Relaxed structures: amorphous SiO2/HfO2 with an oxide layer of 75% Tb and 25% Te

Each slab has the added oxide between SiO2 below and HfO2 above. Learned potentials melted, quenched and relaxed it. DFT then relaxed only its middle, for up to 12 steps.

A slab (Hf24O109Si24Tb6Te2), relaxed in r2SCAN:
165
Lattice="10.5 0 0 0 10.5 0 0 0 30" pbc="T T F"
O 3.967 4.629 5.465
O 3.258 1.998 5.701
O 1.226 3.705 5.757
O 4.621 7.228 5.798
Si 2.859 3.557 6.06
O 6.643 5.344 6.128
Si 5.016 5.669 6.212
O 9.648 1.973 6.529
O 9.304 4.615 6.508
O 6.356 9.007 6.463
O 3.869 9.921 6.517
O 8.404 7.239 6.566
Si 10.417 3.417 6.739
Si 4.815 8.59 6.732
O 8.76 9.915 6.69
Si 3.644 0.997 6.947
Si 8.084 5.656 6.893
Si 7.81 8.662 7.095
Si 8.967 0.831 7.478
O 5.014 1.647 7.536
O 2.965 3.715 7.672
O 4.716 5.544 7.79
O 7.546 1.38 8.036
O 2.458 1.23 8.089
O 0.539 3.223 8.258
O 4.599 8.04 8.262
O 2.336 6.853 8.446
O 8.011 5.58 8.522
Si 2.073 2.758 8.624
Si 6.07 1.26 8.683
Si 3.93 6.607 8.688
O 7.625 8.585 8.728
O 9.85 0.458 8.772
O 5.637 10.237 9.051
O 10.43 6.488 9.246
O 0.984 8.976 9.337
Si 1.228 7.402 9.491
Si 8.986 5.997 9.825
Si 6.461 9.072 9.829
Si 0.136 10.188 9.932
O 5.99 2.216 9.979
O 2.465 3.087 10.12
O 3.974 5.961 10.176
O 5.364 8.16 10.634
O 1.085 0.772 10.662
O 8.418 7.17 10.825
O 9.279 4.781 10.873
O 1.799 7.19 11.008
O 9.813 9.413 11.068
O 7.322 9.554 11.138
O 4.353 0.839 11.531
Si 5.403 2.091 11.471
Si 3.018 6.241 11.458
Si 2.839 3.388 11.638
Si 8.555 8.595 11.614
O 4.452 3.373 11.846
O 2.392 4.878 12.071
Si 1.246 0.904 12.271
Si 5.223 7.945 12.251
Si 9.177 4.73 12.511
O 6.476 1.884 12.629
O 2.042 2.333 12.573
O 3.972 6.906 12.575
O 2.329 10.282 12.805
Si 3.905 0.097 12.903
O 6.508 7.308 12.881
O 10.373 0.726 13.002
O 7.682 4.561 12.984
O 10.116 3.501 13.095
O 4.784 9.274 13.06
O 9.881 6.079 13.221
O 8.811 8.485 13.243
O 4.23 0.999 14.248
Tb 6.359 5.651 14.201
Si 9.278 7.22 14.22
Hf 6.147 1.769 14.566
Te 0.668 3.642 14.697
Tb 9.899 10.481 14.901
O 7.698 0.681 15.144
O 5.984 3.602 15.144
O 10.369 8.035 15.139
O 8.192 6.529 15.226
O 0.833 1.871 15.294
O 1.553 9.949 15.652
O 9.762 4.119 15.789
O 4.881 5.913 16.074
Te 1.789 8.147 16.052
O 6.151 8.814 16.105
Tb 3.005 1.103 16.297
O 5.504 1.314 16.655
O 2.87 3.278 16.873
Hf 6.99 10.326 16.881
O 3.499 8.801 16.979
O 9.044 10.044 17.029
Tb 5.124 3.885 17.122
Hf 5.194 7.441 17.188
Tb 8.799 5.385 17.281
O 1.021 8.304 17.761
O 6.776 6.499 17.992
O 7.226 3.776 18.123
O 0.432 5.189 18.247
O 0.333 2.369 18.437
O 3.091 0.864 18.514
Hf 1.751 3.687 18.565
O 9.336 7.19 18.568
O 7.157 9.158 18.661
Hf 9.554 9.191 18.725
O 3.957 6.961 18.855
Tb 2.691 9.118 19.111
O 3.873 3.8 19.202
O 0.68 10.129 19.538
O 8.689 0.328 19.805
Hf 7.336 6.958 19.877
Hf 0.265 6.283 20.012
O 5.119 0.167 20.084
Hf 10.462 1.421 20.092
Hf 3.916 1.794 20.075
Hf 7.319 3.806 20.076
O 1.901 5.071 20.243
O 8.686 5.389 20.16
O 5.917 5.372 20.302
Hf 3.893 5.641 20.278
O 1.703 7.711 20.541
Hf 6.909 10.02 20.49
O 1.941 2.377 20.553
O 5.682 2.687 20.656
O 8.956 2.751 20.671
O 5.848 8.156 20.68
O 8.776 8.276 20.669
O 0.219 1.333 22.249
O 0.221 6.583 22.249
O 3.723 1.334 22.253
O 7.22 1.336 22.252
O 3.723 6.584 22.252
O 7.216 6.584 22.253
O 0.223 3.859 22.444
O 3.724 3.861 22.444
O 7.218 3.862 22.446
O 0.221 9.111 22.444
O 3.724 9.11 22.445
O 7.219 9.112 22.443
Hf 1.973 2.745 22.732
Hf 5.471 2.744 22.736
Hf 8.97 2.745 22.733
Hf 1.971 7.996 22.73
Hf 5.472 7.994 22.734
Hf 8.97 7.996 22.733
Hf 0.222 0.083 23.833
Hf 3.724 0.08 23.836
Hf 7.222 0.081 23.835
Hf 0.223 5.331 23.832
Hf 3.723 5.33 23.835
Hf 7.22 5.33 23.837
O 1.968 1.376 24.206
O 5.475 1.375 24.212
O 8.973 1.375 24.208
O 1.969 6.625 24.202
O 5.471 6.623 24.21
O 8.973 6.622 24.203
O 1.974 4.183 24.259
O 5.47 4.18 24.267
O 8.971 4.181 24.259
O 1.974 9.435 24.257
O 5.472 9.432 24.263
O 8.97 9.433 24.259

A slab (Hf24O109Si24Tb6Te2), relaxed in r2SCAN:
165
Lattice="10.5 0 0 0 10.5 0 0 0 30" pbc="T T F"
O 2.502 4.258 5.354
O 5.231 5.897 5.577
O 10.445 3.09 5.773
Si 3.899 4.96 6.004
O 7.493 2.953 6.198
O 7.966 6.501 6.233
O 4.702 3.563 6.331
Si 1.437 3.488 6.367
Si 9.06 3.06 6.713
Si 6.396 6.218 6.72
O 0.376 6.528 6.746
O 2.119 2.193 7.032
O 3.147 6.063 6.976
Si 6.14 3.351 7.081
Si 9.309 6.097 7.116
O 9.16 4.525 7.357
O 5.918 7.503 7.576
O 9.197 1.808 7.746
O 1.319 4.409 7.727
O 6.425 4.864 7.658
Si 1.668 5.991 7.667
O 5.834 2.175 8.15
O 5.696 10.062 8.315
O 3.481 0.656 8.396
Si 2.323 1.757 8.584
O 9.209 6.753 8.564
Si 6.169 8.598 8.736
Si 5.029 0.92 8.815
O 7.749 8.847 8.927
O 0.892 1.212 9.105
O 1.892 6.64 9.146
Si 9.854 1.72 9.229
Si 8.81 7.856 9.637
O 2.901 2.739 9.762
O 9.842 3.207 9.801
O 5.447 8.173 10.092
O 10.042 8.786 10.094
O 9.111 0.729 10.24
O 4.983 1.285 10.421
O 0.077 5.548 10.706
Si 1.524 6.266 10.707
Si 9.776 4.196 11.043
O 8.272 7.201 11.018
Si 3.795 2.225 11.051
Si 9.884 10.054 11.063
O 8.208 4.548 11.266
O 2.533 5.26 11.478
O 6.043 6.068 11.547
O 0.802 0.016 11.606
O 1.445 7.633 11.58
Si 5.432 7.583 11.597
Si 7.619 5.934 11.817
O 4.313 3.488 11.915
O 3.919 7.361 12.009
O 2.916 1.396 12.117
O 8.848 9.864 12.33
O 10.331 3.445 12.35
Si 3.276 4.476 12.703
Si 2.6 7.948 12.685
O 6.14 8.536 12.684
Si 1.903 0.308 12.761
O 2.974 9.541 12.814
O 6.642 1.036 13.408
Te 8.475 1.115 13.35
O 7.938 6.144 13.39
O 2.138 3.64 13.511
Si 0.552 3.903 13.752
O 4.039 5.316 13.872
O 0.287 5.444 14.063
O 2.257 7.404 14.11
Tb 8.24 8.297 14.058
Tb 5.156 9.989 14.058
O 1.249 0.489 14.175
O 8.9 0.131 14.819
O 10.455 2.954 14.908
Te 7.034 5.152 15.243
O 10.096 8.169 15.156
O 6.728 9.211 15.207
Si 3.977 4.999 15.501
Hf 0.938 6.753 15.463
O 4.249 3.452 15.677
O 4.135 8.943 15.791
O 7.697 6.747 15.98
Tb 0.286 10.084 16.044
O 5.276 5.834 16.186
O 2.654 5.557 16.286
O 8.19 4.179 16.363
O 2.329 0.165 16.765
O 1.76 8.211 16.817
Hf 10.009 3.088 16.862
Tb 5.958 8.28 16.922
Si 3.026 9.218 16.947
O 0.128 5.544 16.953
Tb 3.324 2.12 17.117
O 5.132 0.891 17.254
O 9.644 1.161 17.28
O 1.34 3.249 17.681
Hf 1.76 5.242 18.253
Tb 8.622 5.774 18.299
O 3.935 9.073 18.359
O 9.927 9.037 18.468
O 3.672 4.031 18.639
O 6.519 6.905 18.564
O 9.48 3.79 18.669
O 6.902 9.471 18.688
O 6.728 4.384 18.82
Hf 8.848 0.184 18.979
O 3.215 6.547 19.046
Hf 5.334 0.431 19.111
O 3.295 1.294 19.247
O 7.28 1.467 19.219
Hf 5.092 5.542 19.2
O 0.465 6.332 19.409
O 10.11 1.254 20.053
O 8.545 6.95 20.222
Hf 10.32 8.06 20.195
Hf 3.521 2.873 20.342
Hf 6.876 3.084 20.299
Hf 10.338 3.117 20.338
Hf 6.912 8.098 20.288
Hf 3.509 8.179 20.266
O 5.273 1.836 20.605
O 1.683 3.918 20.638
O 5.172 6.948 20.669
O 1.668 8.906 20.697
O 5.088 9.482 20.735
O 5.101 4.283 20.828
O 8.619 9.473 20.774
O 8.61 3.971 20.938
O 3.381 2.953 22.464
O 6.883 2.956 22.463
O 10.384 2.953 22.463
O 3.383 8.204 22.467
O 6.886 8.205 22.466
O 10.385 8.204 22.465
O 3.387 0.229 22.66
O 6.888 0.23 22.657
O 10.388 0.229 22.66
O 3.388 5.48 22.66
O 6.889 5.482 22.657
O 10.39 5.481 22.66
Hf 1.638 4.365 22.95
Hf 5.138 4.366 22.947
Hf 8.638 4.367 22.948
Hf 5.137 9.617 22.949
Hf 8.637 9.617 22.95
Hf 1.637 9.616 22.951
Hf 3.388 1.702 24.048
Hf 6.889 1.703 24.046
Hf 10.388 1.702 24.048
Hf 6.89 6.951 24.049
Hf 3.39 6.95 24.05
Hf 10.39 6.952 24.05
O 1.634 2.995 24.423
O 5.135 2.996 24.419
O 8.635 2.996 24.419
O 1.635 8.245 24.425
O 5.136 8.246 24.421
O 8.638 8.246 24.423
O 1.639 0.554 24.474
O 5.14 0.555 24.473
O 8.638 0.555 24.473
O 1.641 5.803 24.475
O 5.141 5.805 24.474
O 8.639 5.805 24.473

A slab (Hf24O109Si24Tb6Te2), relaxed in r2SCAN:
165
Lattice="10.5 0 0 0 10.5 0 0 0 29" pbc="T T F"
O 4.016 4.548 5.139
O 9.2 5.596 5.211
O 5.059 8.904 5.22
O 6.581 5.103 5.345
O 1.372 5.433 5.258
O 3.246 7.139 5.318
O 7.426 7.683 5.384
O 5.934 2.507 5.503
O 7.062 10.428 5.457
O 8.515 2.015 5.606
O 2.529 9.743 5.597
Si 2.9 5.617 5.726
O 0.161 3.307 5.779
Si 5.436 4.038 5.81
Si 7.759 6.128 5.793
O 0.315 0.647 5.909
Si 0.003 4.905 5.932
Si 3.629 8.592 5.89
Si 6.535 8.962 5.886
Si 7.073 1.446 6.036
Si 9.963 1.967 6.309
Si 1.467 10.311 6.682
O 5.168 4.098 7.425
O 2.956 5.472 7.351
O 7.894 6.068 7.404
O 0.84 8.974 7.4
O 10.377 5.223 7.531
O 3.792 8.636 7.526
O 6.391 8.9 7.525
O 7.075 1.338 7.655
O 2.117 0.875 7.755
O 9.82 1.981 7.928
O 5.305 6.587 7.885
Si 4.356 5.309 8.15
O 4.625 1.343 8.234
Si 5.158 8.145 8.267
Si 9.157 5.873 8.384
O 9.587 7.398 8.821
Si 0.123 8.631 8.787
Si 3.212 1.049 8.957
Si 6.273 1.448 9.072
Si 9.403 1.183 9.259
O 9.968 10.08 9.29
O 6.486 3.031 9.538
O 8.63 4.884 9.542
O 7.91 0.946 9.744
O 4.008 5.138 9.719
O 5.244 8.393 9.848
O 3.03 10.152 9.797
O 1.189 8.264 9.931
O 2.839 2.19 10.06
Si 7.383 4.145 10.296
O 5.726 0.464 10.393
O 10.029 1.812 10.67
O 6.351 5.27 10.831
Si 2.118 9.287 10.777
Si 5.929 9.42 10.891
Si 4.788 4.932 11.128
O 7.443 8.927 11.278
Si 3.266 2.431 11.627
O 4.64 3.385 11.635
O 8.046 3.487 11.608
Tb 9.427 9.976 11.614
O 3.08 8.352 11.73
O 1.193 10.02 11.889
Si 9.176 2.416 12.002
O 4.271 5.887 12.313
O 3.756 1.121 12.394
O 2.137 3.324 12.357
O 5.41 9.378 12.455
O 8.382 1.136 12.613
O 10.16 3.099 13.043
Tb 5.818 1.071 13.094
O 9.168 8.377 13.069
Hf 7.17 8.394 13.407
Te 2.83 9.049 13.463
Si 1.163 3.319 13.669
Si 4.71 6.253 13.841
O 6.254 6.7 13.827
O 1.361 7.949 13.869
O 3.833 7.619 14.315
O 6.943 10.059 14.41
O 1.153 4.712 14.491
O 1.521 2.091 14.629
Hf 10.116 8.375 14.88
O 4.828 1.317 15.043
O 4.196 5.237 14.951
O 9.88 10.226 15.267
O 8.248 7.841 15.447
Tb 2.255 6.064 15.632
O 7.054 2.302 16.192
Tb 0.936 1.005 16.31
Tb 7.703 0.051 16.364
O 0.779 7.776 16.458
Te 5.135 2.339 16.554
Hf 7.534 7.238 17.235
O 6.407 8.88 17.249
O 6.727 5.47 17.36
O 10.002 2.26 17.529
O 2.313 2.187 17.704
O 2.21 5.179 17.736
O 5.568 0.854 17.759
Tb 8.034 3.574 17.811
O 1.953 10.063 17.766
O 9.828 4.869 17.901
O 9.469 10.191 17.909
Hf 0.457 8.774 18.25
Hf 0.958 3.558 18.313
O 9.207 7.522 18.255
O 5.951 3.419 18.698
O 4.32 7.115 18.947
Hf 5.686 8.847 19.149
Hf 5.87 5.433 19.331
O 6.87 7.253 19.28
Hf 2.518 0.839 19.414
Hf 9.633 0.984 19.472
O 7.977 2.055 19.454
Hf 9.655 6.014 19.517
Hf 2.666 6.119 19.471
O 0.94 7.259 19.484
Hf 5.913 1.59 19.686
O 0.8 2.08 19.777
O 4.015 1.994 19.882
O 7.843 4.876 19.902
O 4.111 9.866 19.937
O 7.14 10.052 19.861
O 0.775 4.751 19.993
O 4.064 4.768 20.025
O 0.599 9.979 19.994
O 2.39 0.684 21.614
O 5.893 0.683 21.611
O 9.389 0.684 21.616
O 2.391 5.932 21.602
O 5.893 5.933 21.601
O 9.391 5.932 21.601
O 2.391 3.403 21.801
O 5.888 3.404 21.802
O 9.389 3.405 21.802
O 2.391 8.658 21.806
O 5.89 8.657 21.805
O 9.391 8.657 21.806
Hf 0.641 4.518 22.083
Hf 4.14 4.517 22.085
Hf 7.639 4.519 22.084
Hf 0.641 9.771 22.098
Hf 4.141 9.77 22.096
Hf 7.64 9.771 22.097
Hf 2.39 1.934 23.196
Hf 5.89 1.932 23.195
Hf 9.389 1.936 23.197
Hf 2.39 7.179 23.188
Hf 5.89 7.18 23.188
Hf 9.39 7.178 23.188
O 0.641 0.638 23.573
O 4.144 0.636 23.57
O 7.638 0.637 23.572
O 0.64 3.08 23.613
O 4.138 3.078 23.616
O 7.638 3.08 23.614
O 0.64 5.884 23.558
O 4.141 5.883 23.558
O 7.643 5.885 23.558
O 0.64 8.324 23.617
O 4.139 8.324 23.618
O 7.638 8.325 23.616

A slab (Hf24O109Si24Tb6Te2), relaxed in r2SCAN:
165
Lattice="10.5 0 0 0 10.5 0 0 0 30" pbc="T T F"
O 6.726 3.791 5.417
O 4.233 2.712 5.487
O 1.91 1.123 5.876
O 9.252 4.657 5.913
Si 5.255 3.833 6.102
O 4.84 5.424 6.08
O 0.233 6.815 6.23
O 0.331 9.541 6.252
Si 3.357 1.663 6.403
Si 7.985 3.82 6.444
O 4.16 0.255 6.631
O 8.543 8.26 6.705
O 8.288 2.269 6.763
Si 10.364 5.351 6.868
Si 10.164 8.204 6.865
Si 1.011 0.326 6.978
O 1.026 4.237 7.011
O 6.202 9.382 7.104
O 4.175 7.852 7.237
Si 4.406 6.244 7.446
Si 4.647 9.438 7.484
O 10.489 1.35 7.683
O 2.946 2.609 7.684
O 5.408 3.419 7.698
O 7.623 4.59 7.835
O 3.037 5.492 7.837
Si 7.622 9.087 7.758
Si 8.918 1.454 8.001
Si 2.288 4.052 8.012
O 8.337 10.475 8.095
O 1.908 10.267 8.202
O 9.9 5.67 8.4
O 10.433 8.205 8.479
Si 6.268 4.406 8.688
O 5.475 5.844 8.655
O 4.267 9.809 9.025
O 7.386 8.302 9.143
O 8.599 2.178 9.399
Si 10.288 6.881 9.406
O 1.943 3.981 9.591
Si 2.806 10.329 9.559
O 6.541 3.734 10.129
O 1.194 6.478 10.117
O 2.944 1.241 10.278
Si 7.547 2.502 10.633
O 9.255 7.149 10.594
Si 7.871 7.982 10.621
O 2.315 9.239 10.693
Si 1.558 5.031 10.755
O 6.727 6.942 11.133
O 6.482 1.436 11.284
O 7.951 9.25 11.571
O 2.923 5.187 11.723
O 8.518 3.04 11.824
O 0.457 4.48 11.753
Tb 3.99 2.005 11.908
Si 3.022 9.024 12.141
O 3.894 7.638 12.238
O 4.125 10.214 12.365
Si 6.713 6.356 12.617
Tb 6.396 10.122 12.653
O 5.324 5.55 12.843
Si 3.785 6.112 12.786
O 8.051 5.47 12.872
Si 8.295 3.902 13.164
O 1.855 8.829 13.279
O 2.593 2.763 13.384
O 6.716 7.701 13.594
Tb 1.268 4.537 13.706
O 6.868 3.435 13.751
O 0.258 6.528 14.018
O 4.949 1.77 14.109
Te 0.195 8.346 14.118
O 3.069 5.889 14.216
O 7.365 0.783 14.332
O 9.428 3.539 14.327
Si 6.444 2.112 14.543
O 2.958 10.48 15.14
Tb 3.066 2.111 15.353
O 7.33 5.739 15.596
Hf 6.726 7.608 15.558
O 1.015 3.249 15.726
O 5.546 9.419 15.665
Si 9.912 3.123 15.89
O 0.634 8.419 15.929
O 6.623 2.511 16.122
Si 4.034 9.89 16.143
O 5.066 6.655 16.244
O 8.231 8.674 16.234
Tb 7.475 0.22 16.59
O 9.518 1.652 16.578
Hf 6.37 4.515 16.736
Te 3.275 6.714 16.692
O 9.199 4.155 16.945
O 4.356 4.299 17.024
O 3.406 8.608 17.002
O 4.286 0.746 17.07
Tb 9.903 8.314 17.799
O 8.699 6.517 18.336
O 8.817 10.204 18.343
O 6.286 5.674 18.424
O 0.854 6.407 18.439
Hf 10.125 1.226 18.549
O 0.911 10.197 18.466
O 6.338 10.292 18.497
Hf 9.924 4.975 18.637
O 6.117 3.011 18.656
O 0.548 3.105 18.683
O 3.558 6.451 18.657
Hf 4.894 1.128 18.938
Hf 4.619 4.566 19.113
O 3.517 2.675 19.226
O 3.745 10.306 19.817
O 8.707 1.623 19.942
Hf 7.409 6.579 19.98
O 8.53 4.663 20.077
Hf 2.004 6.421 20.089
O 8.67 8.264 20.087
Hf 7.473 9.842 20.097
Hf 1.875 3.165 20.211
Hf 1.919 10.035 20.168
Hf 7.342 3.025 20.266
O 3.166 4.791 20.501
O 0.971 1.299 20.602
O 0.683 4.886 20.583
O 1.215 8.22 20.601
O 6.204 8.229 20.575
O 6.1 1.284 20.69
O 5.978 4.735 20.71
O 2.019 3.031 22.303
O 7.269 3.033 22.302
O 2.017 6.521 22.304
O 7.268 6.523 22.304
O 2.015 10.022 22.3
O 7.265 10.027 22.299
O 4.742 3.023 22.503
O 9.99 3.025 22.497
O 4.739 6.521 22.503
O 9.99 6.524 22.5
O 4.737 10.019 22.497
O 9.989 10.025 22.491
Hf 0.603 1.275 22.783
Hf 5.851 1.271 22.784
Hf 0.606 4.774 22.787
Hf 5.856 4.773 22.791
Hf 0.602 8.274 22.783
Hf 5.851 8.271 22.786
Hf 3.267 3.021 23.89
Hf 8.518 3.023 23.887
Hf 3.266 6.519 23.892
Hf 8.517 6.524 23.889
Hf 3.265 10.017 23.887
Hf 8.517 10.023 23.883
O 1.969 1.275 24.256
O 4.41 1.266 24.31
O 7.22 1.277 24.256
O 9.662 1.271 24.308
O 1.972 4.774 24.265
O 4.415 4.769 24.316
O 7.223 4.777 24.266
O 9.665 4.772 24.31
O 1.969 8.271 24.259
O 4.41 8.271 24.314
O 7.221 8.278 24.258
O 9.662 8.277 24.308

A slab (Hf24O109Si24Tb6Te2), relaxed in r2SCAN:
165
Lattice="10.5 0 0 0 10.5 0 0 0 30" pbc="T T F"
O 2.177 1.953 5.24
O 4.917 3.121 5.502
O 10.025 1.533 5.658
O 7.594 2.522 5.754
O 1.139 9.95 5.76
O 7.888 10.375 5.887
Si 1.027 1.058 6.018
Si 3.613 2.255 6.013
O 4.228 0.771 6.187
Si 8.544 1.323 6.303
Si 6.32 3.353 6.339
O 6.665 4.953 6.346
O 7.317 7.693 6.284
O 0.892 7.412 6.498
O 9.104 5.886 6.619
O 3.289 8.769 6.638
O 0.946 4.78 6.841
Si 1.653 8.799 6.807
Si 7.544 6.204 6.926
Si 7.343 9.203 6.887
Si 0.102 6.146 7.148
Si 4.272 9.977 7.156
O 3.107 3.1 7.313
O 5.803 9.532 7.279
O 1.308 1.248 7.623
O 6.145 2.661 7.817
Si 2.081 4.221 7.848
O 8.712 1.345 7.947
O 3.034 5.487 8.204
O 8.376 9.32 8.167
O 1.35 9.315 8.348
O 3.615 0.023 8.541
O 7.179 6.339 8.505
Si 2.012 0.276 8.735
O 10.498 6.438 8.728
Si 8.544 0.18 9.071
O 1.156 4.078 9.22
Si 6.192 2.064 9.352
O 7.033 0.681 9.586
O 5.212 5.268 9.682
Si 3.574 5.576 9.704
O 9.217 4.264 9.791
Si 0.07 5.167 9.793
Si 6.504 6.218 9.914
O 4.734 2.136 9.951
O 9.705 0.132 10.122
O 3.432 7.146 10.177
O 1.988 0.71 10.319
O 6.942 3.159 10.424
O 6.036 7.636 10.603
O 3.051 4.572 10.806
Si 8.163 4.057 10.982
O 7.424 5.578 11.124
O 0.099 5.836 11.294
Si 4.549 7.401 11.3
Tb 4.736 3.566 11.561
Si 2.567 0.959 11.827
Tb 10.174 10.426 12.145
O 4.832 6.113 12.241
O 4.241 8.72 12.19
O 4.015 1.358 12.385
O 1.505 2.121 12.387
O 8.687 3.605 12.406
O 0.053 8.318 12.395
Si 10.401 6.761 12.636
O 8.107 10.338 12.62
O 2.09 10.129 12.704
Tb 6.703 6.842 13.226
O 9.001 6.561 13.544
O 1.094 6.277 13.683
Te 3.071 8.662 13.696
O 4.202 3.494 13.765
Si 1.226 2.293 13.997
Si 7.283 10.287 13.981
O 10.327 1.446 14.15
O 6.475 8.887 14.193
O 6.311 1.043 14.287
O 6.706 5.008 14.328
Hf 4.397 1.65 14.473
O 0.833 3.818 14.489
Tb 8.685 4.187 14.476
O 4.595 7.268 14.575
O 4.049 9.947 14.693
O 2.386 1.647 14.896
Si 1.091 5.367 15.035
Tb 4.651 5.048 15.177
O 8.401 10.016 15.22
O 2.46 5.63 15.845
Tb 9.271 7.846 15.761
O 10.226 5.69 15.877
O 0.354 9.387 15.883
Hf 9.528 0.982 15.955
O 8.416 2.58 15.97
Hf 5.315 8.597 15.985
O 5.11 2.857 16.18
O 6.928 7.144 16.166
O 3.288 8.344 16.54
Hf 1.938 9.872 17.008
O 6.323 10.145 17.026
O 0.567 1.223 17.215
O 3.507 0.655 17.312
O 4.702 5.587 17.406
Te 6.389 2.554 17.524
O 6.968 4.304 17.673
Hf 2.987 6.574 17.764
O 8.465 8.642 17.783
Hf 6.641 6.254 17.913
O 8.64 0.651 18.054
O 5.303 7.906 18.063
Si 7.524 9.963 18.068
O 1.563 8.154 18.203
O 1.569 5.281 18.319
O 8.795 6.202 18.327
Hf 10.268 4.939 18.864
O 1.664 0.085 19.063
Hf 10.385 1.2 19.133
Hf 3.353 1.335 19.122
O 5.092 2.588 19.124
O 9.352 3.071 19.206
O 1.732 2.556 19.457
O 7.012 9.613 19.599
Hf 8.898 7.949 19.671
O 3.447 7.113 19.92
Hf 5.243 8.546 19.912
O 0.012 6.744 20.049
O 6.919 6.953 19.978
Hf 1.77 8.794 20.022
O 10.21 9.48 19.958
O 3.738 9.832 19.986
O 3.565 4.327 20.942
O 0.068 4.356 20.901
O 7.034 4.357 20.86
O 10.408 1.715 21.18
O 3.572 1.815 21.207
O 7.063 1.893 21.228
Hf 8.704 3.233 21.35
Hf 5.341 3.263 21.328
Hf 1.862 3.309 21.369
O 1.76 7.716 21.784
O 5.262 7.715 21.778
O 8.774 7.711 21.782
Hf 0.032 6.178 21.982
Hf 3.532 6.181 21.981
Hf 7.037 6.179 21.98
O 5.27 10.287 22.448
O 1.781 5.192 22.479
O 5.282 5.195 22.477
O 8.78 5.188 22.488
O 1.765 10.286 22.46
O 8.765 10.282 22.463
Hf 0.011 0.884 23.008
Hf 3.512 0.887 22.997
Hf 7.013 0.886 23.009
O 1.77 2.222 23.163
O 5.269 2.222 23.165
O 8.772 2.218 23.181
Hf 1.768 8.618 23.589
Hf 5.268 8.623 23.584
Hf 8.771 8.614 23.59
O 0.022 7.364 23.727
O 3.521 7.367 23.721
O 7.022 7.369 23.718
O 0.017 9.804 24.309
O 3.523 9.809 24.3
O 7.011 9.807 24.309
